Relaxed structures from a DFT study of an O vacancy near the interface of SiO2 on Si3N4

They can include metastable forms and reference structures, such as a clean host or a free molecule. Learned potentials proposed many of the starting structures, and made any amorphous part.

A periodic cell (H11N81O74Si97), relaxed in r2SCAN:
263
Lattice="11.3 0 0 0 11.3 0 0.0291 0.0511 25.4063" pbc="T T T"
O 6.28 10.128 0.13
Si 1.082 7.88 0.174
Si 6.852 8.607 0.253
Si 3.204 9.738 0.339
O 10.5 10.591 0.303
O 8.979 5.921 0.363
N 10.704 7.879 0.464
Si 9.639 2.261 0.645
O 11.116 2.936 0.808
O 4.987 5.921 0.833
N 4.142 8.348 0.85
N 1.658 9.339 0.922
Si 1.176 2.006 1.017
Si 3.546 3.882 1.142
Si 6.133 4.824 1.112
N 3.787 11.165 1.088
N 8.329 3.123 1.263
Si 5.518 10.929 1.274
Si 9.986 6.64 1.412
O 2.576 2.623 1.528
N 6.278 1.065 1.59
N 9.285 0.898 1.81
N 5.092 3.557 1.769
Si 1.517 6.327 1.81
N 6.619 7.969 1.844
N 11.232 5.562 1.924
Si 10.635 11.15 1.859
Si 7.789 1.62 2.046
N 2.693 5.068 2.07
N 0.692 0.92 2.21
N 7.14 5.298 2.439
Si 5.025 8.43 2.378
Si 1.304 9.264 2.614
Si 5.532 2.184 2.714
Si 8.073 3.91 2.782
N 5.223 10.074 2.796
N 9.154 7.119 2.912
N 10.975 9.833 2.877
Si 3.779 11.041 2.882
Si 7.401 6.941 2.963
H 10.272 9.107 2.974
N 1.467 7.621 3.094
N 7.107 2.562 3.39
Si 11.029 4.656 3.38
H 3.612 6.945 3.506
N 2.401 10.24 3.529
N 4.321 1.282 3.612
N 0.941 3.47 3.622
Si 2.448 4.313 3.645
N 9.54 3.879 3.695
N 4.411 7.525 3.708
Si 0.729 1.75 3.81
H 9.722 1.812 4.021
N 10.495 1.348 4.465
Si 9.682 6.713 4.538
N 2.47 5.702 4.598
N 11.193 5.998 4.606
N 6.844 7.378 4.595
Si 1.365 6.936 4.683
N 3.474 3.566 4.842
N 1.963 1.195 4.906
Si 3.535 1.909 5.059
N 8.472 5.544 5.131
Si 1.906 10.765 5.105
H 7.435 2.47 5.188
Si 5.258 7.227 5.162
Si 9.081 4.006 5.422
N 0.342 10.436 5.669
Si 10.3 0.337 5.773
N 8.093 2.71 5.941
Si 3.312 4.992 5.857
Si 7.807 6.834 5.929
N 9.289 7.773 5.855
N 4.865 5.68 6.009
N 1.883 7.688 6.186
N 3.076 10.162 6.241
H 10.959 4.908 6.319
N 8.938 10.693 6.26
H 5.555 10.715 6.378
N 10.245 4.249 6.61
N 5.079 8.297 6.557
N 4.177 1.577 6.654
Si 3.365 8.535 6.787
Si 9.309 9.09 6.883
Si 4.288 11.165 6.944
N 10.745 0.865 7.318
N 2.281 5.151 7.294
Si 5.789 5.279 7.42
N 7.007 6.558 7.4
Si 0.366 10.65 7.374
Si 7.489 2.5 7.53
N 6.081 3.555 7.633
Si 1.847 6.781 7.704
N 7.709 9.172 7.738
Si 7.997 10.906 7.734
Si 6.339 8.147 7.848
N 6.812 0.879 7.905
N 10.774 9.295 7.946
Si 4.693 2.564 8.072
N 1.642 0.211 8.15
Si 10.278 3.793 8.219
N 0.611 3.157 8.28
N 3.176 7.679 8.312
Si 0.546 1.498 8.415
N 8.941 2.727 8.498
Si 1.985 4.071 8.594
N 4.233 10.864 8.676
N 4.903 5.542 8.846
N 3.286 3.095 8.875
N 0.6 6.951 8.914
Si 5.68 0.381 9.226
N 8.888 11.176 9.182
Si 0.258 8.603 9.286
Si 4.304 7.018 9.438
Si 2.614 10.968 9.429
N 5.622 8.153 9.463
Si 9.414 1.476 9.585
N 10.239 4.864 9.56
H 5.291 4.987 9.601
N 5.119 1.872 9.702
N 1.715 9.544 9.868
N 11.097 1.277 9.979
H 9.382 4.848 10.093
N 1.739 4.851 10.131
Si 0.264 5.743 10.177
N 6.474 10.653 10.298
Si 3.584 2.299 10.408
N 2.432 0.992 10.672
Si 8.062 11.182 10.67
Si 5.872 9.142 10.842
N 10.914 8.68 10.881
N 8.443 1.584 10.982
N 3.881 6.499 11.042
H 8.802 7.042 11.023
Si 2.939 5.025 11.339
Si 0.659 0.865 11.378
Si 1.182 9.211 11.462
N 3.677 3.476 11.711
N 11.177 6.245 11.822
Si 9.979 7.531 11.753
O 7.047 8.735 11.93
N 4.474 9.176 11.923
N 8.709 10.756 12.232
Si 3.769 7.64 12.327
N 0.95 10.675 12.28
N 2.039 8.012 12.408
Si 9.081 1.172 12.492
N 10.782 1.594 12.61
O 2.234 5.404 12.771
Si 1.155 6.605 12.928
O 5.601 4.728 12.984
Si 7.444 9.934 13
N 6.091 11.059 13.043
Si 4.514 3.523 13.264
N 9.608 8.135 13.318
Si 4.611 10.245 13.325
H 10.182 8.948 13.526
O 3.257 11.12 13.546
O 5.396 2.228 13.605
O 8.04 1.642 13.676
N 4.646 7.055 13.784
Si 1.692 10.74 13.809
Si 6.511 1.143 13.962
Si 5.981 5.95 13.973
O 7.443 6.72 13.967
Si 0.093 1.876 14.156
O 1.153 3.087 14.232
O 0.839 6.863 14.515
Si 8.416 7.93 14.531
O 0.909 0.559 14.641
O 3.581 3.71 14.629
N 7.579 9.435 14.65
O 1.492 9.42 14.694
N 4.852 9.553 14.917
O 10.227 2.144 15.226
Si 4.508 7.93 15.272
Si 2.23 3.278 15.441
O 6.108 5.157 15.404
O 6.407 0.531 15.481
Si 1.515 8.009 15.465
Si 6.302 10.19 15.633
O 3.037 7.642 15.86
O 9.137 7.774 15.972
O 2.38 1.857 16.275
O 5.611 7.415 16.382
O 1.552 4.372 16.486
Si 10.211 1.991 16.827
O 10.505 5.775 16.82
Si 6.311 5.988 16.775
O 0.791 8.208 16.892
O 8.696 1.647 17.21
Si 9.311 6.782 17.232
O 6.201 9.958 17.247
O 0.029 0.928 17.298
O 7.834 6.093 17.321
Si 1.639 0.865 17.387
Si 0.221 4.665 17.409
O 1.929 10.543 17.512
O 10.616 3.351 17.563
O 5.511 5.21 17.918
Si 1.173 9.216 18.118
O 4.647 2.796 18.303
Si 7.942 1.813 18.619
Si 5.835 10.763 18.609
O 4.367 0.15 18.694
O 6.807 0.716 18.74
O 2.232 1.545 18.748
O 9.668 7.47 18.671
O 11.049 9.683 18.741
O 7.217 3.267 18.772
Si 5.723 3.901 18.82
O 0.572 5.105 18.915
Si 3.816 1.626 19.064
O 2.019 8.339 19.231
Si 9.952 8.811 19.561
O 9.039 1.46 19.744
O 8.521 9.519 19.786
O 5.997 9.83 19.928
O 5.427 4.446 20.322
O 3.689 6.465 20.349
Si 0.677 4.938 20.513
O 3.957 2.107 20.616
Si 2.38 7.442 20.556
O 1.851 3.816 20.699
Si 7.326 9.789 20.866
O 1.193 6.404 21.003
O 10.592 8.708 21.059
Si 4.711 5.572 21.218
Si 8.942 0.932 21.275
O 10.625 4.437 21.297
Si 3.034 3.082 21.483
O 7.64 11.264 21.514
O 10.225 11.318 21.628
O 2.779 8.424 21.77
O 5.759 6.425 22.038
O 7.184 8.639 21.993
O 8.889 2.352 22.067
O 3.819 4.458 22.24
Si 10.803 9.902 22.174
Si 9.985 3.48 22.491
O 1.063 10.17 22.491
O 2.526 2.163 22.67
Si 6.763 7.362 22.926
O 11.205 2.572 23.021
Si 2.14 9.104 23.089
O 8.067 6.455 23.271
O 10.043 9.399 23.496
Si 1.358 2.688 23.657
O 9.311 4.303 23.709
O 1.628 4.327 23.752
Si 3.141 4.978 23.861
N 3.526 6.532 24.035
O 1.274 8.05 23.972
O 3.206 9.806 24.094
N 6.081 7.754 24.431
Si 8.311 5.353 24.452
H 9.478 1.794 24.701
O 1.495 1.658 24.885
O 3.765 3.938 24.937
O 6.899 4.761 25.028
Si 4.61 7.128 25.136
Si 9.951 9.252 25.101
O 8.429 8.882 25.391

A periodic cell (H11N81O74Si97, charge -2), relaxed in r2SCAN:
263
Lattice="11.3 0 0 0 11.3 0 0.0291 0.0511 25.4063" pbc="T T T"
O 6.308 10.121 0.116
Si 6.828 8.581 0.221
N 1.837 6.501 0.344
Si 3.219 9.734 0.302
O 10.438 10.557 0.32
O 8.984 5.913 0.371
N 10.719 7.848 0.403
Si 9.651 2.266 0.693
N 4.177 8.364 0.816
O 11.102 2.964 0.93
O 4.994 5.938 0.857
N 1.663 9.291 0.851
Si 1.169 2.029 1.057
Si 6.125 4.807 1.117
N 3.796 11.15 1.064
N 8.318 3.112 1.281
Si 3.499 3.833 1.32
Si 5.528 10.908 1.264
Si 10.018 6.609 1.41
N 6.289 1.038 1.59
O 2.582 2.539 1.661
N 5.103 3.511 1.735
N 9.281 0.884 1.825
N 6.636 7.955 1.82
Si 10.623 11.122 1.875
N 11.224 5.509 1.98
Si 1.546 6.142 1.959
Si 7.79 1.605 2.063
N 0.683 0.879 2.192
N 2.725 4.963 2.319
N 7.126 5.283 2.445
Si 5.038 8.409 2.375
Si 1.318 9.198 2.566
Si 5.537 2.148 2.719
Si 8.059 3.895 2.81
N 10.993 9.769 2.841
N 5.223 10.053 2.776
N 9.17 7.11 2.894
Si 3.774 11.023 2.87
Si 7.414 6.931 2.962
H 10.283 9.056 2.968
N 1.496 7.549 3.064
N 7.095 2.542 3.399
Si 11.005 4.615 3.444
H 3.653 6.879 3.496
N 2.4 10.191 3.481
N 4.328 1.26 3.606
N 0.901 3.42 3.718
N 9.518 3.846 3.724
N 4.429 7.491 3.697
Si 0.726 1.688 3.833
Si 2.405 4.241 3.842
H 9.741 1.839 4.14
N 10.497 1.258 4.465
Si 9.687 6.713 4.541
N 11.193 5.992 4.618
N 6.859 7.386 4.58
N 2.446 5.668 4.715
Si 1.375 6.922 4.728
N 1.993 1.14 4.873
N 3.469 3.526 4.961
Si 3.555 1.863 5.093
N 8.468 5.547 5.114
Si 1.929 10.712 5.095
H 7.472 2.428 5.21
Si 5.275 7.219 5.175
Si 9.072 4.012 5.464
N 0.381 10.405 5.682
Si 10.342 0.302 5.829
N 9.309 7.769 5.846
N 8.139 2.676 5.945
Si 7.823 6.848 5.931
Si 3.34 4.985 5.954
N 4.897 5.673 6.009
H 5.622 10.721 6.107
N 1.886 7.691 6.206
N 3.127 10.129 6.185
N 8.985 10.654 6.286
H 10.903 4.979 6.399
N 4.243 1.523 6.625
N 5.108 8.289 6.555
N 10.22 4.276 6.652
Si 3.391 8.526 6.806
Si 4.413 11.102 6.838
Si 9.364 9.065 6.917
N 10.798 0.824 7.359
N 2.311 5.137 7.354
Si 5.837 5.255 7.42
N 7.034 6.553 7.394
Si 0.431 10.63 7.409
Si 7.526 2.453 7.541
N 6.123 3.539 7.562
Si 1.859 6.763 7.738
N 6.864 0.821 7.836
N 7.753 9.139 7.757
Si 8.062 10.879 7.773
Si 6.367 8.139 7.876
N 10.827 9.26 7.942
Si 4.733 2.547 8.04
N 1.686 0.181 8.204
N 0.641 3.107 8.245
Si 10.306 3.733 8.246
N 3.208 7.652 8.304
Si 0.559 1.447 8.542
N 8.962 2.677 8.512
N 4.364 10.739 8.52
Si 2.003 4.01 8.624
N 4.948 5.517 8.838
N 3.334 3.06 8.865
N 0.606 6.926 8.916
Si 5.71 0.341 9.157
N 8.907 11.153 9.239
Si 0.311 8.591 9.309
Si 4.326 6.981 9.444
Si 2.751 10.897 9.422
N 5.638 8.118 9.475
N 5.264 1.885 9.59
N 10.24 4.837 9.558
H 5.268 4.916 9.589
Si 9.424 1.466 9.681
N 1.762 9.491 9.875
N 11.087 1.34 10.078
H 9.427 4.734 10.146
N 1.728 4.819 10.127
Si 0.261 5.719 10.178
N 6.449 10.631 10.287
Si 3.72 2.19 10.385
N 2.937 0.745 10.61
Si 8.018 11.175 10.698
Si 5.823 9.142 10.849
N 10.9 8.696 10.858
N 8.325 1.58 10.986
N 3.856 6.474 11.023
H 8.788 7.063 10.992
Si 2.925 4.977 11.327
Si 1.136 9.321 11.479
Si 0.634 1.306 11.683
N 3.713 3.458 11.662
Si 9.966 7.557 11.722
N 11.15 6.251 11.801
N 4.413 9.161 11.905
O 6.969 8.733 11.96
Si 3.707 7.629 12.296
N 0.816 10.738 12.299
N 8.568 10.788 12.294
N 2.001 8.035 12.416
Si 8.847 1.222 12.57
O 2.211 5.413 12.742
N 10.428 1.698 12.755
Si 1.127 6.619 12.904
O 5.583 4.678 12.986
Si 7.313 9.951 13.024
N 5.954 11.054 13.067
Si 4.422 3.529 13.263
N 9.573 8.175 13.282
Si 4.476 10.236 13.313
H 10.103 9.029 13.446
O 3.154 11.108 13.604
O 7.782 1.701 13.724
O 5.167 2.188 13.716
N 4.614 7.022 13.747
Si 1.553 10.821 13.797
Si 5.969 5.94 13.915
O 7.424 6.727 13.889
Si 6.306 1.125 14.021
Si 11.295 1.978 14.14
O 1.005 3.237 14.323
O 0.762 6.876 14.488
Si 8.373 7.943 14.478
O 3.483 3.821 14.617
O 0.804 0.648 14.674
N 7.485 9.417 14.665
O 1.362 9.484 14.713
N 4.757 9.516 14.908
Si 4.43 7.891 15.224
O 10.191 2.267 15.308
Si 2.151 3.357 15.445
O 6.163 5.172 15.35
Si 1.433 8.048 15.412
O 6.255 0.486 15.534
Si 6.189 10.142 15.645
O 2.949 7.624 15.789
O 9.085 7.752 15.928
O 2.373 1.925 16.259
O 5.517 7.395 16.362
O 1.51 4.408 16.575
Si 6.265 5.994 16.724
O 10.413 5.755 16.846
Si 10.217 2.017 16.868
O 0.76 8.222 16.884
O 8.729 1.535 17.226
Si 9.244 6.801 17.215
Si 1.651 0.911 17.346
O 0.044 0.963 17.334
O 6.105 9.919 17.278
O 7.751 6.156 17.366
Si 0.158 4.681 17.457
O 1.941 10.582 17.463
O 10.573 3.356 17.693
O 5.432 5.131 17.774
Si 1.177 9.264 18.061
O 4.672 2.769 18.354
Si 7.941 1.774 18.589
O 7.251 3.243 18.631
O 9.622 7.534 18.636
Si 5.803 10.749 18.636
O 2.237 1.557 18.732
Si 5.772 3.897 18.733
O 11.062 9.726 18.725
O 4.351 0.146 18.8
O 6.806 0.682 18.756
O 0.514 5.211 18.939
Si 3.797 1.638 19.119
O 2.049 8.427 19.195
Si 9.955 8.857 19.523
O 9.012 1.501 19.763
O 8.543 9.593 19.8
O 6.009 9.833 19.974
O 5.692 4.597 20.191
O 3.807 6.573 20.151
Si 0.697 5.019 20.521
Si 2.485 7.49 20.456
O 3.896 2.156 20.654
O 1.79 3.835 20.708
Si 7.352 9.842 20.884
Si 4.793 5.626 21.044
O 1.313 6.468 20.976
O 10.597 8.733 21.029
Si 8.963 0.981 21.286
O 10.62 4.584 21.323
Si 3.092 3.277 21.488
O 10.241 0.051 21.627
O 7.661 11.313 21.553
O 2.919 8.446 21.714
O 3.924 4.601 21.961
O 5.719 6.55 21.97
O 7.245 8.698 22.033
O 8.986 2.391 22.091
Si 10.84 9.933 22.12
O 1.123 10.236 22.345
Si 10.039 3.571 22.492
O 2.658 2.49 22.803
Si 6.755 7.389 22.88
Si 2.207 9.201 22.948
O 11.312 2.762 23.04
O 8.034 6.465 23.275
O 10.15 9.423 23.484
Si 1.446 3.016 23.707
O 9.303 4.335 23.718
O 1.538 4.693 23.764
O 1.328 8.111 23.776
O 3.233 9.828 24.047
N 6.021 7.742 24.383
Si 8.299 5.366 24.455
Si 2.69 5.593 24.571
H 9.562 1.823 24.729
O 1.534 1.918 24.901
O 6.888 4.772 25.035
Si 4.593 7.103 25.137
Si 9.927 9.231 25.07
O 3.425 4.251 25.171
O 8.402 8.806 25.261
Si 1.079 7.996 25.374

A periodic cell (H11N81O74Si97), relaxed in r2SCAN:
263
Lattice="11.3 0 0 0 11.3 0 0.0291 0.0511 25.4063" pbc="T T T"
O 6.294 10.123 0.13
Si 6.821 8.585 0.222
N 1.825 6.496 0.35
Si 3.208 9.73 0.311
O 10.442 10.557 0.315
O 8.986 5.891 0.367
N 10.707 7.849 0.405
Si 9.633 2.262 0.684
N 4.165 8.358 0.821
O 11.083 2.958 0.942
O 4.991 5.933 0.853
N 1.654 9.285 0.862
Si 1.159 2.034 1.054
Si 6.12 4.798 1.104
N 3.778 11.145 1.088
N 8.297 3.101 1.283
Si 3.489 3.833 1.33
Si 5.512 10.901 1.279
Si 10.007 6.605 1.402
N 6.269 1.029 1.615
O 2.563 2.545 1.683
N 5.093 3.507 1.746
N 9.268 0.877 1.819
N 6.622 7.955 1.824
Si 10.613 11.119 1.865
N 11.211 5.507 1.99
Si 1.534 6.137 1.961
Si 7.777 1.594 2.066
N 0.676 0.878 2.194
N 2.72 4.966 2.339
N 7.114 5.278 2.443
Si 5.022 8.402 2.372
Si 1.3 9.194 2.568
Si 5.524 2.146 2.732
Si 8.041 3.888 2.802
N 10.977 9.771 2.847
N 5.205 10.043 2.797
N 9.153 7.106 2.894
H 10.266 9.053 2.943
Si 3.76 11.013 2.884
Si 7.396 6.925 2.952
N 1.476 7.546 3.074
N 7.085 2.536 3.412
Si 10.985 4.612 3.445
H 3.637 6.857 3.475
N 2.382 10.179 3.506
N 4.312 1.254 3.639
N 0.881 3.419 3.736
N 9.497 3.842 3.732
N 4.402 7.478 3.695
Si 0.709 1.687 3.818
Si 2.385 4.238 3.85
H 9.722 1.844 4.078
N 10.466 1.27 4.44
Si 9.662 6.716 4.533
N 11.166 5.991 4.635
N 6.831 7.377 4.584
N 2.417 5.663 4.737
Si 1.346 6.918 4.722
N 1.957 1.135 4.899
N 3.437 3.518 4.994
Si 3.524 1.855 5.107
N 8.446 5.547 5.119
Si 1.894 10.707 5.093
H 7.423 2.448 5.205
Si 5.247 7.203 5.162
Si 9.038 4.011 5.454
N 0.329 10.397 5.669
Si 10.285 0.3 5.776
N 9.273 7.773 5.85
Si 7.792 6.838 5.926
N 8.072 2.7 5.961
Si 3.311 4.981 5.964
N 4.872 5.659 6.026
N 1.853 7.695 6.214
N 3.077 10.136 6.233
N 8.922 10.675 6.275
H 10.87 4.979 6.364
H 5.558 10.671 6.409
N 10.188 4.284 6.649
N 5.069 8.269 6.56
N 4.176 1.527 6.687
Si 3.357 8.516 6.797
Si 9.299 9.077 6.897
Si 4.288 11.123 6.966
N 10.744 0.847 7.307
N 2.282 5.163 7.378
Si 5.798 5.264 7.438
N 7.011 6.547 7.404
Si 0.365 10.632 7.375
Si 7.474 2.48 7.551
N 6.068 3.535 7.652
Si 1.828 6.788 7.744
N 7.702 9.154 7.754
Si 7.988 10.89 7.754
N 6.803 0.862 7.92
Si 6.334 8.129 7.86
N 10.765 9.283 7.955
Si 4.678 2.543 8.09
N 1.638 0.2 8.15
Si 10.259 3.788 8.245
N 0.592 3.15 8.278
N 3.168 7.684 8.328
Si 0.536 1.486 8.411
N 8.932 2.709 8.51
Si 1.962 4.057 8.637
N 4.224 10.834 8.696
N 3.271 3.083 8.888
N 4.908 5.537 8.857
N 0.585 6.947 8.949
Si 5.669 0.365 9.239
N 8.885 11.166 9.195
Si 0.242 8.603 9.307
Si 4.298 7.011 9.447
Si 2.603 10.959 9.439
N 5.62 8.142 9.472
Si 9.409 1.465 9.6
N 10.223 4.851 9.592
H 5.278 4.978 9.618
N 5.105 1.853 9.714
N 1.7 9.541 9.877
N 11.093 1.265 9.977
H 9.364 4.838 10.123
N 1.708 4.823 10.173
Si 0.245 5.734 10.211
N 6.474 10.644 10.304
Si 3.575 2.292 10.424
N 2.422 0.986 10.677
Si 8.058 11.176 10.684
Si 5.866 9.138 10.85
N 10.902 8.687 10.897
N 8.44 1.579 10.995
N 3.859 6.496 11.041
H 8.793 7.05 11.051
Si 0.655 0.861 11.38
Si 2.926 5.02 11.359
Si 1.173 9.213 11.475
N 3.677 3.477 11.717
N 11.164 6.25 11.847
Si 9.972 7.543 11.775
O 7.038 8.742 11.942
N 4.462 9.185 11.916
N 8.708 10.753 12.242
Si 3.761 7.645 12.321
N 0.948 10.677 12.288
N 2.032 8.013 12.412
Si 9.085 1.168 12.504
N 10.786 1.599 12.605
O 2.23 5.412 12.79
O 5.62 4.751 12.925
Si 1.148 6.611 12.945
Si 7.433 9.944 13.011
N 6.087 11.074 13.042
Si 4.543 3.548 13.256
N 9.623 8.169 13.331
Si 4.607 10.257 13.322
H 10.191 8.99 13.523
O 3.261 11.143 13.537
O 5.425 2.256 13.605
O 8.054 1.631 13.698
N 4.661 7.061 13.755
Si 1.699 10.752 13.814
Si 6.018 5.973 13.911
O 7.468 6.762 13.902
Si 6.514 1.15 13.973
Si 0.124 1.897 14.139
O 1.223 3.074 14.173
O 0.835 6.878 14.527
Si 8.421 7.955 14.53
O 0.906 0.566 14.642
O 3.619 3.761 14.621
O 1.525 9.427 14.692
N 7.57 9.451 14.661
N 4.845 9.556 14.907
O 10.279 2.227 15.212
Si 4.521 7.925 15.248
O 6.2 5.166 15.32
Si 2.263 3.296 15.411
O 6.389 0.537 15.488
Si 1.534 8.018 15.468
Si 6.284 10.195 15.646
O 3.055 7.623 15.841
O 9.127 7.784 15.972
O 2.444 1.877 16.236
O 5.644 7.41 16.331
O 1.529 4.361 16.448
Si 6.342 5.978 16.708
Si 10.253 2.014 16.808
O 10.509 5.792 16.809
O 0.821 8.238 16.894
O 8.761 1.559 17.156
Si 9.314 6.792 17.231
O 0.095 0.979 17.267
O 7.837 6.101 17.327
O 6.158 9.963 17.258
Si 1.702 0.909 17.365
Si 0.22 4.676 17.4
O 1.972 10.585 17.477
O 10.589 3.377 17.577
O 5.483 5.141 17.75
Si 1.212 9.271 18.097
O 4.702 2.795 18.353
Si 7.989 1.791 18.548
O 7.296 3.258 18.595
Si 5.841 10.779 18.631
O 6.848 0.708 18.713
O 2.272 1.589 18.727
Si 5.816 3.913 18.728
O 9.681 7.503 18.656
O 11.08 9.719 18.722
O 4.385 0.173 18.771
O 0.609 5.141 18.885
Si 3.838 1.661 19.126
O 2.089 8.439 19.207
Si 9.984 8.842 19.539
O 9.073 1.492 19.703
O 8.56 9.559 19.788
O 6.037 9.853 19.953
O 3.831 6.567 20.149
O 5.738 4.617 20.177
Si 0.739 4.996 20.489
Si 2.512 7.481 20.465
O 3.938 2.153 20.662
O 1.836 3.826 20.707
O 1.322 6.46 20.928
Si 7.375 9.846 20.875
Si 4.826 5.629 21.044
O 10.629 8.73 21.036
Si 9.002 0.988 21.239
O 10.649 4.574 21.271
Si 3.132 3.274 21.501
O 7.694 11.329 21.503
O 10.271 0.052 21.597
O 2.928 8.427 21.733
O 9.012 2.402 22.032
O 3.971 4.594 21.961
O 5.739 6.565 21.964
O 7.25 8.722 22.037
Si 10.858 9.94 22.122
O 1.139 10.238 22.351
Si 10.056 3.581 22.457
O 2.679 2.493 22.811
Si 6.763 7.407 22.882
O 11.323 2.777 23.025
Si 2.213 9.196 22.957
O 8.043 6.488 23.282
O 10.147 9.436 23.478
Si 1.456 3.026 23.697
O 9.301 4.343 23.676
O 1.551 4.705 23.744
O 1.325 8.11 23.782
O 3.233 9.826 24.061
Si 8.301 5.364 24.437
N 6.016 7.749 24.383
Si 2.688 5.597 24.574
H 9.549 1.83 24.717
O 1.53 1.938 24.903
O 6.89 4.768 25.026
Si 4.59 7.102 25.133
Si 9.92 9.234 25.063
O 3.409 4.252 25.185
O 8.395 8.814 25.268
Si 1.069 7.992 25.376
